Relaxed surfaces of Ba2HfZnGeO3 (P4/nmm)

Miller indices refer to the conventional cell with roughly a = 4.2 Å, c = 17.1 Å. A slab's termination, or an adsorbate's site, needn't be the most stable one. Unless it was free, the lattice is the bulk crystal's, which may come from another functional.

A (001) slab (4 Ba, 2 Ge, 2 Hf, 6 O and 2 Zn atoms), relaxed in r2SCAN:
16
Lattice="4.2536 0 0 0 4.2536 0 0 0 29.2988" pbc="T T F"
O 1.063 1.063 7.87
Ba 3.19 3.19 7.927
Hf 1.063 1.063 9.818
O 3.19 1.063 9.865
O 1.063 3.19 9.865
Ba 3.19 3.19 11.933
Ge 1.063 1.063 13.145
Zn 3.19 1.063 14.649
Zn 1.063 3.19 14.649
Ge 3.19 3.19 16.154
Ba 1.063 1.063 17.366
O 3.19 1.063 19.434
O 1.063 3.19 19.434
Hf 3.19 3.19 19.481
Ba 1.063 1.063 21.372
O 3.19 3.19 21.429

A (001) slab with Ba2Ge2Zn2 beyond the crystal's formula (6 Ba, 4 Ge, 2 Hf, 6 O and 4 Zn atoms), relaxed in r2SCAN:
22
Lattice="4.2536 0 0 0 4.2536 0 0 0 37.1424" pbc="T T F"
Ba 3.19 3.19 7.838
Ge 1.063 1.063 9.062
Zn 3.19 1.063 10.557
Zn 1.063 3.19 10.557
Ge 3.19 3.19 12.076
Ba 1.063 1.063 13.24
O 3.19 1.063 15.291
O 1.063 3.19 15.291
Hf 3.19 3.19 15.301
Ba 1.063 1.063 17.167
O 3.19 3.19 17.322
O 1.063 1.063 19.82
Ba 3.19 3.19 19.975
Hf 1.063 1.063 21.841
O 3.19 1.063 21.852
O 1.063 3.19 21.852
Ba 3.19 3.19 23.902
Ge 1.063 1.063 25.066
Zn 3.19 1.063 26.585
Zn 1.063 3.19 26.585
Ge 3.19 3.19 28.08
Ba 1.063 1.063 29.304
